Relaxed structures: amorphous Al37Sc34Hf29 oxide

A learned potential made each cell by melting and quenching, and DFT then relaxed it at 0 K.

A cell of the glass, with its volume free (Al14Hf11O61Sc12), relaxed in r2SCAN+rVV10:
98
Lattice="10.3347 0 0 0 10.3347 0 0 0 10.3347" pbc="T T T"
O 6.914 2.086 0.217
O 1.952 3.104 0.247
O 1.682 5.596 0.348
Hf 0.634 9.461 0.48
O 6.887 4.693 0.569
O 4.171 5.225 0.694
Al 0.518 4.118 0.815
O 9.322 6.204 0.787
Al 7.596 6.303 0.856
Hf 3.014 7.134 0.95
Hf 8.095 0.41 0.952
O 9.279 3.244 0.989
O 1.986 0.598 1.066
Al 5.281 9.768 1.117
Hf 5.377 3.442 1.165
O 9.169 9.137 1.521
O 4.535 8.275 1.695
O 4.827 1.125 1.827
O 1.528 8.28 1.927
Al 8.348 3.009 2.442
O 7.023 6.838 2.438
O 6.669 9.743 2.43
O 1.033 4.265 2.545
O 3.787 3.457 2.624
O 8.36 1.307 2.739
Hf 2.949 1.205 2.835
O 6.595 3.148 2.8
Al 2.634 4.799 2.957
O 3.073 6.491 2.969
Sc 5.1 7.05 3.334
Hf 8.282 8.515 3.388
Sc 6.29 1.126 3.566
O 9.012 4.114 3.603
O 3.128 9.811 3.742
O 10.211 9.138 3.802
Sc 7.524 5.397 3.937
O 1.312 1.739 3.978
Hf 1.649 8.33 3.978
O 5.37 5.102 4.103
O 8.812 6.831 4.327
O 4.22 1.792 4.47
Hf 0.48 3.528 4.464
Al 4.313 3.596 4.526
O 2.567 4.299 4.694
O 8.026 9.923 4.787
O 6.155 7.527 4.898
O 1.086 6.748 5.038
Sc 10.08 0.417 5.06
O 9.524 2.306 5.37
O 6.797 1.749 5.453
O 5.322 9.882 5.529
O 1.549 9.678 5.711
O 7.632 4.984 5.938
O 3.918 6.83 5.882
Al 6.928 0.091 6.023
Sc 3.497 0.39 5.966
O 4.718 3.86 6.21
Sc 5.671 5.657 6.231
Sc 9.53 6.341 6.216
Al 4.983 8.253 6.235
O 0.42 4.463 6.346
Sc 7.919 3.025 6.429
Sc 2.287 5.764 6.357
O 9.071 8.206 6.679
O 9.803 0.223 7.072
O 3.717 9.091 7.253
Sc 0.603 8.909 7.352
O 6.054 7.476 7.487
O 0.963 6.856 7.578
O 4.082 1.574 7.714
O 7.069 10.096 7.714
Al 4.857 3.344 7.885
O 9.156 2.758 8.038
Al 0.748 3.772 7.961
O 6.573 2.768 8.084
O 1.279 2.111 8.169
O 2.45 4.519 8.173
O 8.733 6.235 8.247
O 5.255 5.099 8.263
Hf 7.914 8.202 8.317
Al 10.055 1.283 8.377
O 1.722 10.102 8.825
Sc 5.903 0.941 8.918
Al 3.225 8.949 8.927
Al 5.481 6.634 9.005
O 9.705 8.518 9.287
O 10.271 4.443 9.384
Hf 2.696 1.488 9.533
Hf 0.101 6.522 9.469
O 4.051 7.465 9.477
Sc 8.133 3.595 9.617
O 4.303 2.986 9.709
Al 2.966 4.454 9.9
O 6.871 7.205 9.901
O 1.776 8.015 9.866
O 4.163 10.228 9.877
O 9.68 0.73 10.023
O 6.64 9.846 10.226

A cell of the glass, with its volume free (Al14Hf11O64Sc14), relaxed in r2SCAN+rVV10:
103
Lattice="10.7581 0 0 0 10.7581 0 0 0 10.7581" pbc="T T T"
Hf 9.565 4.161 0.011
Al 3.505 7.3 0.037
Al 7.328 9.453 0.205
O 10.125 2.204 0.298
Sc 4.358 10.003 0.266
O 2.01 3.13 0.443
O 1.865 6.624 0.418
O 8.334 0.111 0.465
O 7.62 4.512 0.595
O 4.771 3.658 0.65
Al 9.991 0.492 0.961
O 4.648 7.992 1.136
O 7.355 8.059 1.306
Al 8.64 6.924 1.517
O 2.616 9.55 1.463
O 4.002 1.34 1.561
Sc 1.024 8.242 1.594
O 6.092 10.191 1.58
O 10.447 4.476 1.817
O 0.059 10.016 1.93
Hf 1.19 3.221 2.263
Al 7.32 4.443 2.324
O 10.053 7.521 2.324
Sc 7.391 0.882 2.354
Al 5.772 8.609 2.361
O 9.334 1.136 2.624
O 6.786 2.774 2.623
Hf 4.714 3.131 2.623
O 2.9 4.186 2.653
O 5.763 5.118 2.722
Sc 2.955 0.18 2.871
O 8.375 5.748 2.899
O 1.335 1.42 3.099
O 1.658 6.886 3.296
Sc 10.559 5.886 3.434
O 4.392 9.404 3.584
O 6.575 7.874 3.782
Hf 10.538 10.745 3.828
Al 5.823 6.238 4.068
O 4.272 1.333 4.153
O 0.881 4.232 4.195
O 6.991 0.357 4.286
O 4.165 6.624 4.342
Sc 2.841 8.137 4.392
Hf 2.778 5.122 4.533
O 4.377 3.813 4.566
O 1.521 9.822 4.558
O 9.144 9.559 4.793
Hf 8.301 7.716 5.001
Sc 5.274 10.553 5.016
O 9.959 6.683 5.227
O 10.165 1.306 5.329
O 6.877 5.987 5.445
Al 3.632 2.379 5.481
Sc 8.298 0.719 5.879
O 2.066 6.813 5.924
O 2.334 1.234 5.978
Sc 0.743 2.692 6.095
O 2.582 3.831 6.217
O 3.423 9.194 6.237
Al 2.025 10.304 6.281
O 7.938 2.57 6.69
O 10.381 4.274 6.712
O 4.706 2.46 6.834
O 6.338 0.126 6.867
Sc 0.335 6.119 6.873
O 7.838 8.057 6.888
O 4.256 5.753 7.058
Al 8.814 3.94 7.407
Hf 6.293 6.14 7.383
Al 4.044 4.024 7.475
O 5.339 7.998 7.541
Hf 3.302 7.517 7.558
O 8.277 5.543 7.788
O 1.248 9.697 7.783
O 8.839 0.038 7.897
O 0.467 2.032 7.921
Sc 6.269 2.143 7.928
Hf 6.757 9.332 8.065
O 5.837 4.24 8.275
O 10.125 7.232 8.338
O 1.8 6.455 8.465
Sc 10.069 9.26 8.644
O 3.221 3.501 8.912
Hf 9.835 1.492 9.021
O 8.756 3.229 9.065
Al 8.482 6.844 9.112
O 6.736 6.588 9.372
O 3.218 8.575 9.533
O 8.282 8.687 9.489
O 5.5 1.63 9.622
Al 1.764 9.829 9.588
O 0.302 4.933 9.706
Al 0.506 6.764 9.767
O 5.959 9.654 9.827
O 2.933 0.342 9.942
O 0.08 0.027 9.991
O 4.103 5.915 9.958
Sc 2.302 4.801 10.085
Sc 5.843 4.935 10.243
O 0.587 8.505 10.199
Hf 3.73 2.154 10.36
O 9.327 6.411 10.676

A cell of the glass, with its volume free (Al14Hf11O61Sc12), relaxed in r2SCAN+rVV10:
98
Lattice="10.4343 0 0 0 10.4343 0 0 0 10.4343" pbc="T T T"
O 5.568 4.76 0.007
O 1.018 8.592 0.15
Sc 7.335 5.689 0.23
O 6.635 7.895 0.222
Hf 5.953 2.726 0.319
Sc 2.695 7.316 0.264
O 1.539 3.048 0.396
O 4.806 1.063 0.522
O 7.923 3.699 0.642
Sc 0.067 4.42 0.776
O 1.084 6.126 0.757
Al 10.315 7.519 1.186
O 9.018 8.743 1.191
O 7.364 0.012 1.333
Al 3.893 10.226 1.268
O 9.021 6.108 1.5
Al 9.219 0.14 1.644
Al 7.319 8.589 1.813
O 3.535 6.773 2.017
O 2.448 0.255 2.233
O 9.536 1.89 2.158
Sc 1.979 2.479 2.293
O 6.103 2.393 2.425
Sc 8.025 3.162 2.628
O 4.961 9.558 2.577
O 3.612 3.42 2.697
O 0.983 4.288 2.667
O 0.836 7.766 2.688
O 6.768 4.816 2.908
Sc 1.89 6.095 2.922
O 6.767 7.267 2.904
Al 8.184 5.916 3.141
O 10.139 10.234 3.172
Hf 6.319 0.495 3.26
Sc 4.682 7.589 3.462
O 7.622 9.447 3.481
Hf 1.503 9.477 3.591
Hf 5.133 4.036 3.766
O 9.076 4.438 3.842
Al 9.733 1.309 4.01
O 7.969 1.742 4.17
O 0.776 2.325 4.197
O 8.886 7.118 4.196
Al 0.295 4.08 4.376
O 2.932 8.221 4.373
O 4.626 5.75 4.645
Al 7.437 8.102 4.607
O 0.994 5.746 4.788
O 6.093 0.278 5.186
O 1.98 0.091 5.301
O 5.694 7.889 5.294
O 5.846 3.04 5.36
Al 10.09 6.831 5.51
O 0.364 8.457 5.51
O 2.969 3.589 5.693
O 9.672 0.952 5.794
Hf 7.444 1.694 6.223
Sc 1.277 1.815 6.268
O 0.336 3.81 6.28
O 7.828 8.725 6.251
O 8.529 6.282 6.433
Al 4.949 6.507 6.363
Hf 2.344 8.762 6.376
Hf 2.07 5.159 6.702
O 3.181 6.869 6.666
Sc 5.789 9.49 6.753
Sc 9.549 9.626 6.835
Hf 4.484 2.973 6.931
O 0.452 6.252 7.233
O 5.672 1.33 7.341
O 8.19 3.2 7.343
O 4.909 4.953 7.365
O 3.865 9.548 7.363
O 2.925 1.788 7.579
Hf 9.36 4.852 7.613
Al 7.779 7.332 7.695
O 8.249 0.533 7.819
O 5.944 7.423 7.759
O 0.996 9.455 7.767
O 0.531 1.743 8.389
O 2.549 4.31 8.521
O 8.732 8.576 8.596
Sc 4.328 0.656 8.872
O 8.039 5.94 8.863
O 5.891 9.652 8.888
Sc 8.997 2.236 9.078
Al 2.045 2.568 9.146
O 4.582 2.942 9.121
Al 4.34 4.86 9.112
O 9.955 4.043 9.318
O 4.045 6.613 9.442
Al 5.223 8.024 9.472
Hf 0.916 10.268 9.529
O 7.175 1.601 9.72
Hf 7.702 9.969 9.659
O 2.523 0.858 9.881
O 9.59 0.492 10.315
O 3.9 8.975 10.431

A cell of the glass, with its volume free (Al14Hf11O64Sc14), relaxed in r2SCAN+rVV10:
103
Lattice="10.6671 0 0 0 10.6671 0 0 0 10.6671" pbc="T T T"
Al 0.789 5.67 0.088
O 0.443 1.997 0.177
O 4.006 3.207 0.317
O 9.937 4.774 0.291
O 4.56 9.765 0.769
Hf 4.789 1.381 0.851
Hf 0.602 10.656 0.938
O 2.585 1.308 1.033
Al 10.165 3.21 1.031
O 9.42 9.887 1.013
O 8.607 2.423 1.066
O 4.259 6.008 1.084
Al 8.534 8.354 1.089
Hf 3.234 7.722 1.265
O 1.542 6.559 1.389
O 6.631 0.542 1.604
O 7.313 5.28 1.567
O 1.683 9.113 1.882
O 9.355 7.074 2.001
O 5.53 2.726 2.329
O 0.646 3.537 2.342
Al 1.844 2.198 2.41
O 7.374 8.605 2.367
Hf 5.693 9.655 2.603
Hf 7.464 2.158 2.719
Sc 4.73 4.623 2.765
Sc 0.433 7.517 2.842
O 4.143 8.406 2.982
O 1.121 0.738 3.085
O 4.113 0.366 3.17
O 3.015 3.121 3.277
Hf 7.815 5.988 3.372
O 8.782 0.831 3.513
O 3.2 5.665 3.634
O 5.881 6.219 3.598
O 8.035 3.915 3.658
Hf 2.426 9.903 3.732
Hf 1.566 4.572 4.143
Sc 8.587 9.431 4.073
O 0.335 6.116 4.215
O 10.627 9.077 4.172
Sc 4.364 2.033 4.416
O 2.255 8.027 4.504
O 6.441 9.747 4.469
O 6.503 1.722 4.632
Sc 4.284 7.026 4.585
O 5.022 3.894 4.738
O 8.454 7.522 4.746
Sc 9.855 1.674 5.008
O 0.663 2.979 4.975
Sc 7.005 3.581 5.466
Al 6.785 0.312 5.652
Sc 0.679 7.867 5.741
O 2.829 10.496 5.668
O 7.496 5.429 5.897
O 8.449 10.496 6.026
O 3.307 2.419 6.073
O 2.146 4.588 6.218
O 4.529 8.286 6.231
O 8.632 2.667 6.3
Al 4.012 4.062 6.423
O 4.541 5.783 6.356
Al 8.463 6.797 6.356
O 0.333 1.018 6.467
Al 1.467 2.745 6.616
Al 4.219 9.89 6.742
O 5.457 0.486 6.803
O 10.143 6.591 6.788
Al 1.727 0.078 7.145
O 5.848 3.535 7.152
O 0.493 9.341 7.237
O 2.113 7.133 7.341
Al 3.872 7.085 7.346
Sc 9.531 0.007 7.737
O 0.237 3.612 7.717
O 7.416 7.345 7.666
Sc 0.835 5.514 7.779
Sc 6.363 5.461 7.758
Al 9.191 3.216 7.898
O 1.931 1.619 8.079
O 3.028 9.774 8.055
Sc 5.147 2.007 8.296
O 3.739 3.584 8.434
O 8.384 4.651 8.543
O 4.658 6.459 8.74
O 9.035 1.7 8.811
O 5.516 9.196 8.838
Sc 1.365 8.41 8.885
Al 7.111 8.537 8.925
O 8.217 9.903 9.062
O 0.395 6.748 9.444
O 3.895 0.922 9.622
Al 4.068 9.717 9.649
Hf 2.323 2.431 9.838
O 6.215 4.84 9.788
O 0.82 10.109 9.79
O 6.239 1.699 9.962
O 1.955 4.589 9.976
Hf 4.208 4.972 10.014
O 3.023 8.25 10.062
Sc 7.998 0.899 10.341
O 7.782 7.551 10.348
Hf 8.009 5.483 10.434

A cell of the glass, with its volume free (Al14Hf11O61Sc12), relaxed in r2SCAN+rVV10:
98
Lattice="10.4639 0 0 0 10.4639 0 0 0 10.4639" pbc="T T T"
Al 1.556 2.881 0.101
Al 9.726 0.537 0.255
O 8.815 9.325 0.267
O 0.117 2.137 0.733
O 10.068 6.88 0.786
Hf 9.652 4.969 0.943
O 7.561 5.602 0.898
O 6.065 8.203 0.97
O 8.117 1.285 1.208
O 2.855 3.004 1.265
O 2.825 8.72 1.255
Al 6.954 2.799 1.534
O 3.361 5.827 1.495
O 5.573 1.586 1.611
Hf 5.781 6.11 1.599
Sc 0.103 8.579 1.891
Sc 4.672 9.602 1.914
O 10.184 0.067 2.101
Al 3.967 1.986 2.158
O 8.434 3.594 2.318
O 0.479 4.227 2.334
Al 2.852 7.335 2.283
O 5.766 4.152 2.358
Sc 7.958 10.114 2.488
Hf 9.979 2.028 2.729
O 3.445 0.45 2.817
Sc 2.406 4.335 2.826
O 4.361 7.808 3.012
O 8.905 8.37 2.999
O 1.297 7.25 3.066
O 6.696 6.558 3.35
O 6.191 9.858 3.52
O 3.758 2.915 3.653
O 8.525 0.969 3.822
O 1.107 1.871 3.93
Al 8.21 4.17 4.005
Al 5.135 3.952 4.124
O 4.125 5.491 4.162
O 9.021 5.688 4.244
Al 8.224 7.278 4.162
Sc 2.827 0.987 4.623
O 6.768 3.418 4.69
Sc 0.501 6.441 4.716
Hf 5.265 7.215 4.703
O 9.32 3.053 4.773
O 1.501 4.604 4.89
Al 5.803 10.277 5.202
Al 8.489 1.566 5.459
O 7.115 7.626 5.515
O 9.646 7.781 5.562
O 4.667 8.963 5.569
O 1.986 9.825 5.564
O 4.721 1.147 5.683
Sc 0.613 2.856 5.693
O 2.088 6.95 5.82
O 4.706 3.913 6.007
O 7.204 0.435 6.145
Hf 3.101 5.076 6.106
O 2.428 2.39 6.221
O 9.833 0.849 6.377
Sc 0.15 9.441 6.36
Sc 6.01 2.543 6.559
O 4.482 6.602 6.565
Hf 3.067 8.45 6.778
Hf 8.185 7.202 7.234
O 7.977 2.44 7.26
O 0.093 3.568 7.537
O 6.847 5.647 7.613
Al 8.297 0.395 7.789
Hf 3.29 1.568 7.769
O 8.986 9.123 7.835
O 10.145 6.392 7.938
O 1.246 8.766 7.911
O 2.415 5.088 8.002
O 6.386 8.141 8.02
O 3.422 10.113 7.977
Al 5.334 6.743 8.15
O 5.029 2.293 8.31
Al 0.641 4.985 8.41
Al 9.254 2.82 8.453
O 3.762 7.66 8.704
O 6.963 0.135 8.997
O 9.38 1.179 9.048
O 2.145 1.942 9.252
O 8.256 7.144 9.341
Hf 10.24 8 9.399
Sc 7.128 4.918 9.493
O 9.064 4.185 9.581
Sc 3.003 5.95 9.849
O 5.231 5.873 9.807
Hf 7.094 8.736 9.821
Hf 2.648 9.229 9.751
Sc 5.743 1.355 9.948
O 1.649 7.305 9.936
O 1.088 4.586 10.136
O 6.647 3.159 10.284
O 0.698 9.716 10.302
O 4.35 10.341 10.438
